Relaxed surfaces of ThNSb3 (P21/m)

Miller indices refer to the conventional cell with roughly a = 4.4 Å, b = 4.2 Å, c = 29.6 Å, beta = 91.6°. A slab's termination, or an adsorbate's site, needn't be the most stable one. Unless it was free, the lattice is the bulk crystal's, which may come from another functional.

A (001) slab (4 N, 12 Sb and 4 Th atoms), relaxed in r2SCAN+rVV10 with the first 14 atoms held:
20
Lattice="4.1142 0 0 0 4.3527 0 0 0 43.2001" pbc="T T F"
Sb 1.029 1.435 12.558
Sb 1.029 4.165 14.945
Sb 3.086 1.454 16.129
Sb 3.086 4.086 18.46
Sb 1.029 1.107 19.895
Th 3.086 3.295 21.925
N 3.086 1.09 22.976
N 1.029 3.264 23.084
Th 1.029 1.094 24.091
Sb 3.086 1.085 26.944
Sb 1.029 3.268 26.906
Th 3.086 3.259 29.76
N 3.086 1.089 30.766
N 1.029 3.263 30.875
Sb 1.029 2.895 8.008
Sb 3.086 0.537 8.791
Sb 3.086 4.084 11.503
Th 1.029 1.081 31.916
Sb 3.086 3.112 34.148
Sb 1.029 0.373 35.276

A (014) slab (12 N, 36 Sb and 12 Th atoms), relaxed in r2SCAN+rVV10 with the first 20 atoms held:
60
Lattice="4.3527 0 0 -1.2313 34.1392 0 0 0 25.5834" pbc="T T F"
Sb 2.855 25.235 11.415
Sb 2.934 21.164 11.522
Sb 2.918 17.05 11.607
Sb 3.246 8.638 11.675
Sb 2.899 12.929 11.688
N 2.033 30.278 11.841
Sb 1.085 0.513 11.9
N 3.263 4.948 11.992
Th -0.138 31.16 12.326
Th 1.058 5.868 12.499
Th 2.063 28.271 13.085
Th 3.259 2.979 13.257
N -0.141 29.191 13.591
N 1.089 3.861 13.742
Sb 2.037 33.626 13.684
Sb 0.222 21.21 13.896
Sb -0.125 25.501 13.909
Sb 0.204 17.089 13.976
Sb 0.187 12.976 14.061
Sb 0.267 8.904 14.169
Sb 1.087 2.514 8.038
Sb 2.363 22.366 7.963
Sb 2.807 11.128 8.081
Sb 2.332 13.879 8.129
Sb 2.396 19.58 8.079
Sb 1.939 27.204 8.169
N 2.035 32.439 8.479
N 3.27 7.194 8.659
Th -0.142 33.241 8.831
Th 1.071 7.947 9.107
Th 2.034 30.398 9.48
Th 3.261 5.105 9.624
Sb 3.264 1.771 9.851
Sb 0.003 23.1 9.906
N -0.139 31.238 9.976
Sb -0.04 14.797 10.053
Sb 0.011 19.121 10.117
Sb -0.225 27.446 10.062
N 1.091 5.92 10.166
Sb 0.112 10.926 10.412
Sb 3.01 23.214 15.171
N 2.031 28.219 15.417
Sb 3.346 6.693 15.521
Sb 3.111 15.018 15.466
Sb 3.161 19.342 15.53
N 3.26 2.901 15.607
Sb 3.119 11.039 15.678
Sb -0.143 32.368 15.732
Th -0.139 29.035 15.959
Th 1.087 3.742 16.104
Th 2.05 26.192 16.476
Th 3.263 0.898 16.753
N -0.148 26.945 16.925
N 1.086 1.701 17.104
Sb 1.182 6.935 17.414
Sb 0.725 14.559 17.504
Sb 0.789 20.26 17.455
Sb 0.314 23.012 17.502
Sb 2.034 31.625 17.545
Sb 0.758 11.773 17.62

A (102) slab (12 N, 36 Sb and 12 Th atoms), relaxed in r2SCAN+rVV10 with the first 26 atoms held:
60
Lattice="4.1142 0 0 0 31.5182 0 0 0 29.8107" pbc="T T F"
Th 3.086 4.412 12.325
N 1.029 3.302 12.661
Sb 1.029 19.442 12.799
Sb 3.086 10.703 12.881
N 3.086 26.844 13.019
Th 1.029 25.734 13.355
Sb 1.029 7.02 13.739
Sb 1.029 22.197 13.696
Sb 3.086 16.059 13.942
Sb 1.029 31.194 13.87
N 3.086 4.092 14.695
Sb 3.086 18.836 14.729
Th 3.086 28.483 14.761
Th 1.029 3.035 15.05
Sb 1.029 12.683 15.081
N 1.029 27.426 15.116
Sb 3.086 0.324 15.941
Sb 1.029 15.459 15.868
Sb 3.086 9.321 16.114
Sb 3.086 24.498 16.071
Th 3.086 5.784 16.455
N 1.029 4.674 16.792
Sb 1.029 20.815 16.929
Sb 3.086 12.076 17.012
N 3.086 28.216 17.15
Th 1.029 27.107 17.486
Sb 3.086 21.813 7.664
Sb 1.029 18.133 8.39
N 3.086 25.411 9.161
Sb 1.029 20.846 9.37
Th 1.029 24.431 9.394
Sb 3.086 14.597 9.526
Sb 1.029 29.975 9.57
Sb 3.086 17.382 10.253
Th 3.086 27.147 10.664
N 3.086 2.699 10.803
Sb 1.029 11.209 10.901
Th 1.029 1.693 11.058
N 1.029 26.087 11.061
Sb 1.029 14.028 11.452
Sb 3.086 30.386 11.557
Sb 3.086 7.959 11.994
Sb 3.086 23.174 11.977
Sb 1.029 8.345 17.834
Sb 1.029 23.56 17.817
Sb 1.029 1.132 18.254
Sb 3.086 17.49 18.358
N 3.086 5.431 18.749
Th 3.086 29.826 18.753
Sb 3.086 20.309 18.91
N 1.029 28.82 19.007
Th 1.029 4.371 19.146
Sb 1.029 14.136 19.558
Sb 3.086 1.543 20.241
Sb 1.029 16.921 20.285
Th 3.086 7.088 20.417
Sb 3.086 10.672 20.441
N 1.029 6.107 20.649
Sb 3.086 13.385 21.42
Sb 1.029 9.705 22.147

A (016) slab (16 N, 48 Sb and 16 Th atoms), relaxed in r2SCAN+rVV10 with the first 31 atoms held:
80
Lattice="4.3527 0 0 -1.2313 38.7817 0 0 0 28.7964" pbc="T T F"
Th 1.094 2.397 11.978
Sb 1.085 5.907 12.207
Th 2.063 38.199 12.186
Sb 2.934 28.887 12.502
Sb -0.125 35.324 12.48
Sb 0.267 16.349 12.824
N 1.09 0.227 12.854
N 3.263 10.248 13.123
Sb 2.855 32.908 13.153
Sb 3.246 13.933 13.497
Sb 0.187 20.37 13.475
Sb 3.268 4.568 13.769
Th 1.058 11.058 13.791
Th 3.259 8.078 13.999
Sb 0.204 24.427 14.156
Sb 2.899 18.147 14.307
N 2.033 37.783 14.51
N 1.089 8.855 14.64
Sb 0.222 28.491 14.843
Sb 2.918 22.21 14.994
Th -0.138 38.56 15.151
Sb 1.085 3.288 15.381
Th 2.063 35.58 15.359
Sb 2.934 26.268 15.675
Sb -0.125 32.705 15.653
Sb 0.267 13.73 15.997
N -0.141 36.39 16.027
N 3.263 7.629 16.296
Sb 2.855 30.289 16.326
Sb 0.187 17.751 16.648
Sb 3.246 11.314 16.67
Sb 2.594 29.327 7.942
N 3.272 4.21 8.41
Sb 2.13 33.663 8.546
Sb 0.4 27.524 8.566
Sb 1.085 8.497 8.756
Th 1.094 4.949 8.895
Th 3.27 2.009 9.072
Sb -0.289 31.589 9.142
Sb -0.115 38.136 9.345
N 1.095 2.794 9.663
Sb 1.01 18.67 9.743
Sb -0.121 35.381 9.682
N 3.241 12.94 10.207
Sb 3.282 16.764 10.306
Sb 0.976 22.892 10.291
Sb 3.264 7.403 10.391
Th 3.239 10.73 10.815
Th 1.016 13.608 10.753
Sb 3.479 20.763 10.867
N 3.274 1.666 11.359
Sb 0.518 27.063 11.365
N 1.069 11.467 11.48
Sb 3.352 24.569 11.551
Sb 0.344 31.131 11.867
Sb 3.264 2.028 16.955
Th 1.053 8.462 17.004
Th 3.24 5.492 17.128
Sb 2.907 15.458 17.451
Sb -0.35 21.75 17.573
N 2.056 35.177 17.667
N 1.062 6.213 17.764
Sb 2.536 19.321 18.018
Sb -0.266 25.535 18.208
Th -0.114 35.903 18.332
Sb 1.796 27.993 18.366
Th 2.113 33.023 18.362
Sb 1.082 0.456 18.727
Sb 2.034 23.571 18.783
Sb -0.366 29.872 18.939
N -0.114 33.687 18.919
N 3.232 5.06 19.456
Sb 3.629 11.218 19.452
Sb 3.174 8.52 19.824
Th 1.051 5.851 20.045
Sb -0.42 15.062 20.082
Th 3.232 2.925 20.249
Sb 2.03 38.158 20.368
N 1.055 3.657 20.731
Sb 1.782 13.214 20.686

A (011) slab (12 N, 36 Sb and 12 Th atoms), relaxed in r2SCAN+rVV10 with the first 20 atoms held:
60
Lattice="4.3527 0 0 -1.2313 30.1925 0 0 0 27.3066" pbc="T T F"
N 3.263 4.333 11.886
Sb 0.222 19.638 11.914
Th 1.058 5.374 12.029
Sb 2.855 21.947 12.232
Sb 0.267 8.806 12.501
Th 2.063 25.379 12.704
Sb 2.899 11.115 12.819
N -0.141 26.42 12.847
Sb 1.085 0.159 13.388
Sb 0.204 15.819 13.466
Th 3.259 2.948 13.772
Sb 2.934 18.184 13.791
N 1.089 3.945 13.909
Sb 3.246 7.104 14.343
Sb -0.125 23.088 14.466
N 2.033 26.247 14.9
Sb 0.187 12.009 15.018
Th -0.138 27.244 15.037
Sb 2.918 14.373 15.343
Sb 2.037 30.033 15.421
N 3.284 5.144 7.981
Sb 0.973 20.564 7.956
Sb 3.206 22.532 8.01
Th 1.073 5.965 8.153
Sb 0.237 9.401 8.253
Sb 2.52 11.393 8.659
Th 2.074 25.792 8.83
N -0.143 26.598 8.888
Sb 1.089 0.64 9.064
Sb 0.954 16.547 9.367
Sb 3.407 18.718 9.488
Th 3.27 3.531 9.672
N 1.105 4.505 9.838
Sb 3.482 7.652 10.202
Sb -0.273 23.725 10.444
Sb 0.025 12.387 10.718
N 2.03 26.809 10.824
Sb 3.361 15.116 10.944
Th -0.137 27.801 10.878
Sb 3.266 0.461 11.019
N 3.221 3.673 15.965
Th 1.054 4.665 16.171
Sb -0.16 18.659 16.32
Sb 3.214 21.41 16.557
Sb 0.159 8.158 16.71
Th 2.055 24.857 16.805
N -0.107 25.86 16.947
Sb 2.917 10.851 17.1
Sb -0.017 15.406 17.624
Th 3.22 2.267 17.777
N 1.042 3.061 17.78
Sb -0.157 29.559 17.833
Sb 2.303 17.403 18.045
Sb 2.388 6.977 18.224
Sb 0.993 22.011 18.346
Sb 2.13 13.066 18.807
N 2.073 25.852 18.849
Th -0.104 26.606 19.065
Sb -0.048 11.258 19.549
Sb 2.021 29.602 19.785

A (011) slab (20 N, 60 Sb and 20 Th atoms), relaxed in r2SCAN+rVV10 with the first 20 atoms held:
100
Lattice="4.3527 0 0 -1.2313 30.1925 0 0 0 35.4583" pbc="T T F"
N 3.263 3.773 15.962
Sb 0.222 19.077 15.99
Th 1.058 4.813 16.105
Sb 2.855 21.386 16.308
Sb 0.267 8.246 16.577
Th 2.063 24.818 16.78
Sb 2.899 10.555 16.895
N -0.141 25.859 16.923
Sb 0.204 15.259 17.542
Sb -0.146 29.791 17.464
Th 3.259 2.388 17.848
Sb 2.934 17.623 17.867
N 1.089 3.385 17.985
Sb 3.246 6.544 18.419
Sb -0.125 22.527 18.541
N 2.033 25.686 18.976
Sb 0.187 11.448 19.094
Th -0.138 26.684 19.113
Sb 2.918 13.813 19.419
Sb 2.037 29.473 19.497
Sb 0.854 20.505 7.875
N 3.344 5.255 8.037
Sb 3.106 22.474 8.055
Th 1.138 6.067 8.225
Sb 0.269 9.447 8.308
Sb 2.537 11.443 8.648
Th 2.016 25.711 8.86
N -0.195 26.518 8.899
Sb 1.089 0.692 9.019
Sb 0.834 16.499 9.367
Sb 3.396 18.739 9.483
Th 3.33 3.595 9.677
N 1.162 4.577 9.879
Sb 3.569 7.744 10.319
Sb -0.382 23.609 10.506
Sb 0.006 12.426 10.712
N 1.983 26.778 10.824
Th -0.185 27.775 10.852
Sb 3.26 0.48 10.966
Sb 3.263 15.122 10.988
N 3.32 4.364 11.874
Sb 0.246 19.604 11.925
Th 1.112 5.409 12.1
Sb 2.806 21.81 12.362
Sb 0.279 8.966 12.649
Th 2.019 25.381 12.747
Sb 2.853 11.239 12.846
N -0.184 26.444 12.828
Sb 1.088 0.15 13.299
Sb 0.289 15.747 13.45
Th 3.287 2.943 13.758
Sb 3.002 18.089 13.776
N 1.116 3.94 13.904
Sb 3.279 7.107 14.325
Sb -0.178 23.133 14.486
N 2.01 26.271 14.911
Sb 0.186 12.038 15.048
Th -0.161 27.262 15.032
Sb 2.03 30.07 15.243
Sb 2.936 14.402 15.327
N 3.258 3.191 20.021
Sb 0.122 18.559 20.133
Th 1.057 4.224 20.201
Sb 2.759 20.863 20.345
Sb 0.356 7.691 20.598
Th 2.07 24.284 20.87
N -0.133 25.314 21.013
Sb 3.029 10.002 21.094
Sb 0.176 14.8 21.543
Sb -0.15 29.177 21.72
Sb 2.74 17.03 21.849
Th 3.236 1.777 21.893
N 1.069 2.755 22.008
Sb 3.417 6 22.501
Sb -0.2 21.914 22.613
N 2.051 25.176 23.043
Sb 0.347 11.049 23.236
Th -0.117 26.155 23.204
Sb 3.034 13.343 23.491
Sb 2.028 28.936 23.683
N 3.204 2.538 24.089
Th 1.04 3.542 24.274
Sb -0.264 17.543 24.348
Sb 3.063 20.267 24.676
Sb 0.304 7.081 24.847
Th 2.069 23.759 24.957
N -0.089 24.758 25.102
Sb 3.072 9.831 25.295
Sb 0.075 14.405 25.79
Th 3.205 1.2 25.949
N 1.026 1.987 25.931
Sb -0.167 28.468 26.043
Sb 2.349 16.371 26.237
Sb 2.526 5.824 26.293
Sb 0.842 20.924 26.448
Sb 2.263 12.045 26.995
N 2.089 24.737 27.001
Th -0.088 25.497 27.225
Sb 0.088 10.242 27.743
Sb 2.011 28.502 27.993

A (015) slab (16 N, 48 Sb and 16 Th atoms), relaxed in r2SCAN+rVV10 with the first 36 atoms held:
80
Lattice="4.3527 0 0 -1.2313 36.3019 0 0 0 28.4479" pbc="T T F"
Sb 1.085 0.599 11.692
Sb 0.187 15.117 11.691
Th -0.138 33.383 11.77
Sb 0.204 19.219 12.015
N 3.263 5.003 12.225
Th 2.063 30.433 12.238
Sb 3.246 8.706 12.275
Sb 0.222 23.327 12.344
Sb 2.899 12.975 12.714
Th 1.058 5.868 12.82
Sb -0.125 27.595 12.783
N -0.141 31.299 12.833
Sb 2.918 17.083 13.043
Th 3.259 2.918 13.288
Sb 2.934 21.185 13.367
Sb 2.037 35.703 13.366
Sb 2.855 25.247 13.665
N 1.089 3.748 13.858
N 2.033 30.223 14.59
Sb 0.267 8.723 14.783
Sb 0.187 12.785 15.081
Sb -0.146 34.569 15.082
Th -0.138 31.052 15.16
Sb 0.204 16.887 15.405
N 3.263 2.671 15.615
Th 2.063 28.102 15.628
Sb 3.246 6.375 15.665
Sb 0.222 20.995 15.734
Sb 2.899 10.644 16.104
Th 1.058 3.537 16.21
Sb -0.125 25.264 16.173
N -0.141 28.968 16.223
Sb 2.918 14.752 16.433
Th 3.259 0.587 16.678
Sb 2.934 18.854 16.757
Sb 2.037 33.372 16.755
Sb 1.085 2.876 8.031
N 2.037 34.88 8.049
Sb 1.47 17.49 8.417
Th -0.14 35.656 8.467
Sb 3.656 11.265 8.683
Sb 1.482 21.615 8.707
Th 2.04 32.746 8.913
Sb 3.623 15.617 9.001
Sb 1.501 25.673 8.96
N 3.233 7.462 9.126
Sb 1.513 13.155 9.184
Sb 3.634 19.594 9.363
Sb -0.165 30.117 9.405
N -0.14 33.585 9.431
Th 1.006 8.168 9.632
Sb -0.623 23.546 9.651
Sb 3.265 1.934 9.754
Th 3.235 5.3 9.886
Sb -0.553 27.432 9.992
N 1.065 6.069 10.485
N 2.036 32.606 11.22
Sb 0.324 11.123 11.368
Sb 2.798 22.848 17.08
N 1.085 1.364 17.228
N 2.056 27.901 17.963
Sb 3.674 6.539 18.456
Th -0.114 28.67 18.562
Sb -0.143 32.036 18.694
Sb 3.744 10.424 18.797
Th 2.115 25.803 18.816
N 3.262 0.386 19.017
Sb 3.287 3.854 19.043
Sb 3.84 14.376 19.085
Sb 1.608 20.816 19.264
N -0.112 26.508 19.322
Sb -0.502 18.354 19.447
Th 1.081 1.224 19.535
Sb 1.62 8.297 19.488
Sb 1.64 12.355 19.741
Sb -0.535 22.705 19.765
Sb 1.651 16.48 20.031
Th 2.03 34.617 19.981
Sb 2.037 31.094 20.417
N -0.146 35.392 20.399

A (10-4) slab (12 N, 36 Sb and 12 Th atoms), relaxed in r2SCAN+rVV10 with the first 28 atoms held:
60
Lattice="4.1142 0 0 0 34.0063 0 0 0 29.2628" pbc="T T F"
Sb 1.029 11.954 12.115
Sb 1.029 3.586 12.164
N 1.029 33.761 12.544
Sb 3.086 29.331 12.619
N 1.029 24.838 12.665
Sb 1.029 16.919 12.916
Th 3.086 0.76 13.122
Th 3.086 25.821 13.192
Sb 1.029 8.556 13.381
Sb 3.086 15.096 13.796
Th 1.029 31.837 13.985
Th 1.029 22.892 14.054
Sb 3.086 6.733 14.261
N 3.086 32.82 14.512
N 3.086 23.897 14.633
Sb 1.029 28.327 14.558
Sb 3.086 20.066 15.013
Sb 3.086 11.698 15.062
Sb 3.086 3.431 15.467
Sb 1.029 18.15 15.538
Sb 1.029 9.883 15.943
Sb 1.029 1.515 15.992
Sb 3.086 27.261 16.448
N 1.029 31.69 16.372
N 1.029 22.767 16.493
Sb 1.029 14.848 16.745
Th 3.086 23.75 17.02
Th 3.086 32.695 16.951
Sb 3.086 7.408 7.759
Sb 3.086 31.214 8.593
N 1.029 1.765 8.964
Sb 1.029 5.855 8.978
N 1.029 26.84 9.157
Th 3.086 2.653 9.429
Sb 1.029 10.849 9.444
Th 3.086 27.772 9.562
Sb 3.086 8.988 10.153
Th 1.029 33.81 10.179
Th 1.029 24.867 10.343
Sb 1.029 30.48 10.499
N 3.086 0.785 10.748
Sb 3.086 22.16 10.874
N 3.086 25.854 10.853
Sb 3.086 13.775 11.244
Sb 3.086 5.534 11.615
Sb 1.029 20.448 11.732
Sb 1.029 6.256 17.506
Sb 3.086 13.002 17.636
Th 1.029 29.793 17.648
Th 1.029 20.92 17.811
N 3.086 30.769 18.1
Sb 3.086 4.375 18.173
Sb 3.086 17.893 18.254
N 3.086 21.827 18.266
Sb 1.029 26.415 18.367
Sb 3.086 9.234 19.156
Sb 1.029 16.223 19.289
Sb 1.029 7.467 20.092
Sb 1.029 12.511 20.247
Sb 3.086 10.944 21.43

A (013) slab (12 N, 36 Sb and 12 Th atoms), relaxed in r2SCAN+rVV10 with the first 20 atoms held:
60
Lattice="4.3527 0 0 -1.2313 32.3574 0 0 0 26.6445" pbc="T T F"
Sb 3.246 10.029 11.613
Sb -0.125 27.036 11.955
N 3.263 6.397 12.34
Sb 0.222 22.77 12.42
Sb 1.085 1.98 12.742
Th 1.058 7.368 12.74
Sb 0.204 18.684 12.959
N 2.033 29.984 13.171
Sb 2.855 24.925 13.309
Sb 0.187 14.606 13.502
Th -0.138 30.914 13.555
Th 3.259 4.582 13.816
Sb 2.934 20.89 13.87
Sb 0.267 10.571 14.062
N 1.089 5.512 14.2
Sb 2.918 16.812 14.412
Sb 3.268 1.159 14.629
Th 2.063 28.128 14.631
Sb 2.899 12.726 14.951
N -0.141 29.099 15.031
Sb 1.599 12.069 8.036
Sb -0.187 28.836 8.026
Sb 1.412 24.439 8.609
Sb 1.086 3.449 8.701
N 3.238 8.082 8.74
Th 1.039 8.865 9.07
Sb 1.25 20.373 9.179
Sb -0.593 26.435 9.259
Sb 0.532 16.17 9.587
N 2.03 31.674 9.637
Sb -0.62 22.582 9.719
Th 1.085 0.057 9.796
Sb 3.751 12.26 9.897
Th 3.242 6.159 9.999
Sb 3.585 18.649 10.279
N 1.072 7.035 10.431
Sb 3.264 2.874 10.562
Th 2.044 29.732 10.772
Sb 2.87 14.826 11.078
N -0.144 30.707 11.283
Sb 3.323 8.393 15.314
Sb -0.252 25.301 15.872
N 3.258 4.875 16.144
Th 1.066 5.803 16.512
Sb -0.305 21.037 16.546
Sb 1.088 0.242 16.831
Sb 1.912 23.538 16.83
N 2.044 28.39 16.974
Sb 3.565 17.049 17.164
Th -0.128 29.327 17.374
Th 3.256 3.04 17.507
Sb 3.661 13.057 17.645
N 1.079 3.877 17.745
Sb 1.938 19.444 17.71
Sb -0.29 8.89 17.994
Sb 1.715 15.096 18.203
Th 2.055 26.633 18.354
Sb 1.948 10.724 18.65
N -0.127 27.384 18.686
Sb 2.035 32.02 18.705

A (10-3) slab (12 N, 36 Sb and 12 Th atoms), relaxed in r2SCAN+rVV10 with the first 30 atoms held:
60
Lattice="4.1142 0 0 0 32.1641 0 0 0 30.1297" pbc="T T F"
Sb 1.029 29.38 12.039
Th 1.029 23.924 12.186
Sb 1.029 4.53 12.607
N 3.086 24.991 12.641
Sb 3.086 16.153 12.858
Sb 1.029 9.61 13.224
N 1.029 0.771 13.441
Sb 3.086 21.232 13.475
Th 3.086 1.838 13.896
Sb 3.086 28.546 14.043
Sb 1.029 19.393 14.224
Sb 3.086 7.904 14.315
Sb 3.086 12.929 14.519
N 1.029 24.091 14.623
Th 3.086 25.129 15.029
Th 1.029 31.197 15.1
N 3.086 0.071 15.507
Sb 1.029 11.232 15.61
Sb 1.029 16.257 15.815
Sb 3.086 4.769 15.905
Sb 1.029 27.78 16.087
Th 1.029 22.324 16.234
Sb 1.029 2.929 16.655
N 3.086 23.39 16.689
Sb 3.086 14.552 16.906
Sb 1.029 8.009 17.272
Sb 3.086 19.632 17.522
N 1.029 31.335 17.489
Th 3.086 0.238 17.943
Sb 3.086 26.946 18.09
Sb 3.086 7.777 7.752
Sb 1.029 11.416 8.831
Sb 1.029 6.393 9.167
N 1.029 2.318 9.654
Sb 3.086 9.71 9.872
Th 3.086 3.26 10.007
Sb 3.086 29.966 9.993
Sb 3.086 14.712 10.355
N 1.029 25.701 10.817
Th 1.029 0.52 11.099
Th 3.086 26.722 11.15
Sb 1.029 12.937 11.27
N 3.086 1.569 11.543
Sb 3.086 6.393 11.81
Sb 1.029 17.883 11.788
Sb 3.086 6.279 18.342
Sb 1.029 17.769 18.32
N 1.029 22.592 18.587
Sb 3.086 11.224 18.859
Th 3.086 23.642 19.03
Th 1.029 29.604 18.979
N 3.086 30.625 19.313
Sb 1.029 9.45 19.774
Th 1.029 20.902 20.122
Sb 1.029 26.36 20.137
Sb 1.029 14.451 20.258
N 3.086 21.844 20.475
Sb 3.086 17.768 20.963
Sb 3.086 12.746 21.299
Sb 1.029 16.385 22.378

A (012) slab (12 N, 36 Sb and 12 Th atoms), relaxed in r2SCAN+rVV10 with the first 24 atoms held:
60
Lattice="4.3527 0 0 -1.2313 31.022 0 0 0 27.4087" pbc="T T F"
Sb 2.934 20.289 11.518
N -0.141 28.578 11.665
N 3.263 5.718 11.777
Sb 0.187 14.007 11.924
Th 1.058 6.731 12.055
Sb 2.918 16.308 12.557
Sb 1.085 1.383 12.718
Sb -0.125 25.062 12.831
Sb 0.267 10.071 12.974
Th 3.259 4.097 13.464
Sb 2.899 12.319 13.593
N 1.089 5.068 13.731
N 2.033 28.137 13.677
Sb 0.222 20.886 13.816
Th -0.138 29.107 13.944
Sb 2.855 23.133 14.434
Sb 3.246 8.142 14.577
Sb 3.268 0.8 14.691
Sb 0.204 16.897 14.852
Th 2.063 26.474 15.353
Sb 2.934 19.198 15.485
N -0.141 27.487 15.632
N 3.263 4.627 15.744
Sb 0.187 12.915 15.89
Sb 0.676 15.313 7.869
N 3.272 7.069 8.004
Th 1.066 7.864 8.277
Sb 2.911 17.23 8.336
Sb 1.088 2.396 8.503
Sb 1.923 25.363 8.772
Sb 0.882 11.16 9.3
Sb 3.416 13.383 9.371
Th 3.263 5.248 9.461
Sb 0.453 21.425 9.733
N 1.098 6.183 9.773
N 2.039 29.433 9.967
Th -0.138 30.254 10.091
Sb -0.22 24.144 10.162
Sb 3.265 2.087 10.439
Sb 3.459 9.279 10.545
Sb 0.017 17.879 10.705
Th 2.047 27.631 11.363
Th 1.074 5.573 16.046
Sb 3.105 15.326 16.703
Sb -0.337 23.926 16.864
Sb 1.088 0.096 16.97
Sb 3.342 9.061 17.247
Th 3.259 2.951 17.318
N 1.082 3.772 17.442
N 2.024 27.021 17.636
Sb 2.669 11.78 17.676
Th -0.142 27.956 17.948
Sb -0.295 19.821 18.037
Sb 2.239 22.044 18.109
Sb 1.198 7.841 18.637
Sb 2.034 30.809 18.906
Sb 0.211 15.974 19.072
Th 2.055 25.341 19.132
N -0.151 26.136 19.405
Sb 2.445 17.892 19.54

A (10-1) slab (12 N, 36 Sb and 12 Th atoms), relaxed in r2SCAN+rVV10 with the first 26 atoms held:
60
Lattice="4.1142 0 0 0 30.0733 0 0 0 29.976" pbc="T T F"
N 1.029 3.482 12.139
Sb 1.029 21.175 12.21
Th 3.086 4.631 12.29
Sb 3.086 7.995 13.437
Th 1.029 24.539 13.357
N 3.086 25.688 13.508
Sb 1.029 11.483 13.881
Sb 3.086 29.49 13.9
Th 1.029 2.254 14.205
Sb 3.086 15.029 14.234
N 3.086 3.363 14.317
Sb 1.029 18.583 14.586
Sb 1.029 6.425 14.654
Sb 3.086 22.293 15.322
Sb 3.086 10.135 15.39
Sb 1.029 13.689 15.742
N 1.029 25.355 15.659
Th 3.086 26.464 15.771
Sb 3.086 17.235 16.095
Sb 1.029 29.302 16.076
N 1.029 3.03 16.468
Sb 1.029 20.723 16.539
Th 3.086 4.179 16.619
Th 1.029 24.087 17.686
Sb 3.086 7.543 17.766
N 3.086 25.236 17.837
N 1.029 4.091 8.082
Th 3.086 5.026 8.252
Sb 3.086 8.459 8.8
Sb 1.029 12.062 9.092
Sb 3.086 29.801 9.435
Sb 3.086 15.606 9.533
Th 1.029 2.627 9.953
N 3.086 3.775 10.086
Sb 1.029 19.241 10.104
Sb 1.029 7.154 10.327
Sb 3.086 10.711 10.571
Sb 1.029 14.228 10.985
Sb 3.086 22.736 10.964
Sb 3.086 17.74 11.438
Sb 1.029 29.782 11.473
N 1.029 25.972 11.588
Th 3.086 26.893 11.581
Th 1.029 1.825 18.395
N 3.086 2.746 18.388
Sb 1.029 10.978 18.538
Sb 3.086 29.009 18.503
Sb 1.029 5.982 19.012
Sb 3.086 14.49 18.991
Sb 1.029 18.007 19.405
Sb 3.086 21.564 19.649
Sb 3.086 9.477 19.872
N 1.029 24.943 19.89
Th 3.086 26.091 20.023
Sb 1.029 13.112 20.443
Sb 1.029 28.991 20.541
Sb 3.086 16.656 20.884
Sb 1.029 20.259 21.176
Th 1.029 23.692 21.724
N 3.086 24.627 21.894
